Relaxed surfaces of VTiO3 (R-3)

Miller indices refer to the conventional cell with roughly a = 5.1 Å, c = 13.9 Å. A slab's termination, or an adsorbate's site, needn't be the most stable one. Unless it was free, the lattice is the bulk crystal's, which may come from another functional.

A (01-12) slab (36 O, 12 Ti and 12 V atoms), relaxed in r2SCAN:
60
Lattice="5.0526 0 0 0 10.9806 0 0 0 24.4995" pbc="T T F"
O 4.292 2.684 7.383
O 4.292 8.175 7.383
O 3.412 0.011 7.497
O 3.412 5.501 7.497
Ti 4.884 1.002 7.93
V 2.655 3.685 7.915
Ti 4.884 6.492 7.93
V 2.655 9.176 7.915
O 0.989 4.906 8.418
O 0.989 10.396 8.418
O 1.568 2.029 8.503
O 1.568 7.519 8.503
Ti 2.447 0.505 9.233
V 0.019 3.252 9.214
Ti 2.447 5.995 9.233
V 0.019 8.742 9.214
O 4.216 1.359 9.676
O 4.216 6.849 9.676
O 3.271 4.136 9.757
O 3.271 9.627 9.757
O 1.784 0.476 11.041
O 1.784 5.966 11.041
O 0.833 3.272 11.141
O 0.833 8.762 11.141
Ti 2.521 4.076 11.513
Ti 2.521 9.566 11.513
V 0.008 1.407 11.562
V 0.008 6.897 11.562
O 3.49 2.596 12.225
O 3.49 8.087 12.225
O 4.089 5.219 12.274
O 4.089 10.709 12.274
V 2.518 0.918 12.937
V 2.518 6.408 12.937
Ti 0.006 3.74 12.986
Ti 0.006 9.23 12.986
O 1.693 4.543 13.358
O 1.693 10.034 13.358
O 0.742 1.849 13.459
O 0.742 7.34 13.459
O 4.308 3.679 14.742
O 4.308 9.169 14.742
O 3.363 0.966 14.824
O 3.363 6.457 14.824
Ti 0.08 1.82 15.267
V 2.507 4.563 15.285
Ti 0.08 7.31 15.267
V 2.507 10.054 15.285
O 0.958 0.296 15.997
O 0.958 5.787 15.997
O 1.537 2.909 16.082
O 1.537 8.4 16.082
Ti 2.695 1.323 16.57
V 4.924 4.13 16.585
Ti 2.695 6.814 16.57
V 4.924 9.62 16.585
O 4.167 2.314 17.002
O 4.167 7.804 17.002
O 3.287 5.131 17.117
O 3.287 10.621 17.117

A (10-14) slab (48 O, 16 Ti and 16 V atoms), relaxed in r2SCAN:
80
Lattice="5.0526 0 0 0 14.9228 0 0 0 25.4767" pbc="T T F"
O 1.481 1.557 7.447
O 1.481 9.018 7.448
O 4.21 2.587 8.113
O 4.21 10.048 8.113
O 0.625 6.376 8.167
O 0.625 13.838 8.167
Ti 0.145 0.681 8.429
Ti 0.145 8.142 8.429
V 5.046 4.371 8.479
V 5.046 11.832 8.479
Ti 2.571 2.133 8.766
Ti 2.57 9.595 8.765
O 3.345 0.285 9.061
O 1.82 3.938 9.123
V 2.393 5.951 9.053
O 3.345 7.746 9.061
O 1.82 11.399 9.123
V 2.393 13.412 9.053
O 0.971 1.233 9.979
O 0.971 8.694 9.979
O 4.042 5.047 10.074
O 4.042 12.508 10.074
O 3.258 2.366 10.827
O 3.258 9.828 10.827
O 1.7 5.987 10.92
O 1.7 13.449 10.92
V 2.552 0.437 11.044
V 2.552 7.898 11.044
Ti 2.527 4.07 11.11
Ti 2.527 11.531 11.11
Ti 5.031 5.554 11.643
Ti 5.031 13.016 11.643
V 5.045 1.772 11.715
V 5.045 9.233 11.715
O 0.816 3.656 11.846
O 0.816 11.118 11.846
O 4.331 7.302 11.908
O 4.331 14.763 11.908
O 3.479 4.632 12.666
O 3.479 12.093 12.666
O 1.573 0.974 12.811
O 1.573 8.436 12.811
O 4.237 1.95 13.631
O 0.722 5.766 13.569
O 4.237 9.411 13.631
O 0.722 13.227 13.569
Ti 0.022 0.052 13.833
V 0.008 3.835 13.761
Ti 0.022 7.513 13.833
V 0.008 11.296 13.761
Ti 2.526 1.536 14.367
V 2.501 5.17 14.432
Ti 2.526 8.998 14.367
V 2.501 12.631 14.432
O 1.794 3.24 14.65
O 3.353 7.08 14.557
O 1.794 10.701 14.65
O 3.353 14.542 14.557
O 1.011 0.559 15.403
O 1.011 8.021 15.403
O 4.082 4.373 15.497
O 4.082 11.835 15.497
O 3.233 1.669 16.354
O 1.708 5.321 16.415
V 2.66 7.117 16.423
O 3.233 9.13 16.354
O 1.708 12.783 16.415
V 2.66 14.578 16.423
Ti 2.482 3.473 16.711
Ti 2.482 10.934 16.711
V 0.006 1.236 16.997
Ti 4.907 4.925 17.048
V 0.006 8.697 16.997
Ti 4.907 12.387 17.048
O 4.428 6.691 17.31
O 4.428 14.153 17.31
O 0.843 3.019 17.364
O 0.843 10.481 17.364
O 3.572 4.049 18.029
O 3.572 11.511 18.029

A (0001) slab (24 O, 8 Ti and 8 V atoms), relaxed in r2SCAN:
40
Lattice="5.0526 0 0 -2.5263 4.3757 0 0 0 32.975" pbc="T T F"
V 0 0 7.826
O 3.246 0.041 8.409
O 0.939 1.544 8.409
O 3.394 2.79 8.409
Ti 0 2.917 9.304
Ti 2.526 1.459 9.68
O -0.854 1.58 10.632
O 1.584 2.846 10.632
O -0.731 4.325 10.632
V 0 0 11.676
V 0 2.917 12.001
O 3.488 0.051 13.044
O 0.826 1.329 13.044
O 3.264 2.995 13.044
Ti 2.526 1.459 13.895
Ti 0 0 14.429
O 1.697 0.133 15.284
O 4.089 1.403 15.284
O 1.794 2.84 15.284
V 0 2.917 16.323
V 2.526 1.459 16.653
O 0.733 1.536 17.691
O -1.562 2.973 17.691
O 0.83 4.242 17.691
Ti 0 0 18.547
Ti 0 2.917 19.081
O -0.738 1.38 19.932
O 1.7 3.047 19.932
O -0.962 4.325 19.932
V 2.526 1.459 20.975
V 0 0 21.3
O 3.257 0.051 22.344
O 0.942 1.53 22.344
O 3.38 2.795 22.344
Ti 0 2.917 23.295
Ti 2.526 1.459 23.672
O -0.868 1.585 24.567
O 1.587 2.831 24.567
O -0.719 4.335 24.567
V 0 0 25.151

A (01-15) slab (60 O, 20 Ti and 20 V atoms), relaxed in r2SCAN:
100
Lattice="5.0526 0 0 0 17.2996 0 0 0 26.0854" pbc="T T F"
O 2.839 0.94 7.284
O 0.312 9.59 7.284
O 1.621 4.21 7.554
O 4.147 12.859 7.554
Ti 2.573 2.633 7.986
V 2.491 5.928 7.955
Ti 0.046 11.283 7.986
V 5.017 14.578 7.955
O 3.404 7.748 8.271
O 0.878 16.398 8.271
O 4.197 3.168 8.484
O 1.671 11.817 8.484
Ti 4.992 8.519 8.735
Ti 2.466 17.169 8.735
V 0.121 4.912 8.815
O 0.958 6.856 8.777
V 2.648 13.562 8.815
O 3.485 15.505 8.777
O 1.748 1.77 9.403
O 4.275 10.42 9.403
O 3.32 5.578 9.718
O 0.793 14.228 9.718
O 4.07 0.53 10.033
O 1.544 9.18 10.033
Ti 2.556 7.583 10.087
Ti 0.03 16.233 10.087
V 5.011 2.375 10.194
V 2.485 11.025 10.194
O 0.816 4.226 10.59
O 3.342 12.876 10.59
O 4.217 8.136 10.758
O 1.691 16.786 10.758
V 2.537 1.298 11.242
V 0.011 9.948 11.242
O 3.464 3.153 11.313
Ti 2.522 4.816 11.279
O 0.937 11.802 11.313
Ti 5.048 13.466 11.279
O 1.793 6.712 11.64
O 4.319 15.362 11.64
O 0.735 1.939 12.062
O 3.262 10.589 12.062
Ti 5.035 3.849 12.479
O 4.081 5.504 12.452
V 0.009 7.325 12.502
Ti 2.509 12.499 12.479
O 1.555 14.154 12.452
V 2.535 15.974 12.502
O 3.376 0.516 12.953
O 0.849 9.165 12.953
O 1.677 4.445 13.132
O 4.203 13.095 13.132
Ti 0.017 1.111 13.606
V 2.517 6.286 13.583
O 3.498 8.106 13.633
Ti 2.544 9.761 13.606
V 5.044 14.936 13.583
O 0.972 16.756 13.633
O 4.317 3.021 14.023
O 1.791 11.671 14.023
O 0.733 6.899 14.445
O 3.26 15.548 14.446
Ti 2.531 0.145 14.806
O 1.589 1.808 14.773
V 2.516 3.662 14.843
Ti 0.005 8.794 14.806
O 4.115 10.458 14.773
V 5.042 12.312 14.844
O 3.362 5.475 15.327
O 0.836 14.124 15.328
O 4.237 0.735 15.495
O 1.711 9.384 15.495
V 0.042 2.585 15.892
V 2.568 11.235 15.892
Ti 5.022 6.027 15.998
Ti 2.496 14.677 15.998
O 0.983 4.43 16.052
O 3.509 13.08 16.052
O 4.259 8.032 16.367
O 1.733 16.682 16.367
O 3.304 3.19 16.683
O 0.778 11.84 16.683
V 4.931 0.048 17.27
O 1.568 6.755 17.309
V 2.405 8.698 17.27
O 4.094 15.405 17.309
Ti 2.587 5.091 17.35
Ti 0.061 13.741 17.35
O 0.855 1.793 17.601
O 3.381 10.443 17.601
O 4.175 5.862 17.815
O 1.649 14.512 17.815
Ti 2.48 2.328 18.1
V 0.035 7.682 18.13
Ti 5.006 10.978 18.1
V 2.562 16.332 18.13
O 3.432 0.751 18.532
O 0.906 9.401 18.532
O 2.214 4.021 18.801
O 4.74 12.67 18.801
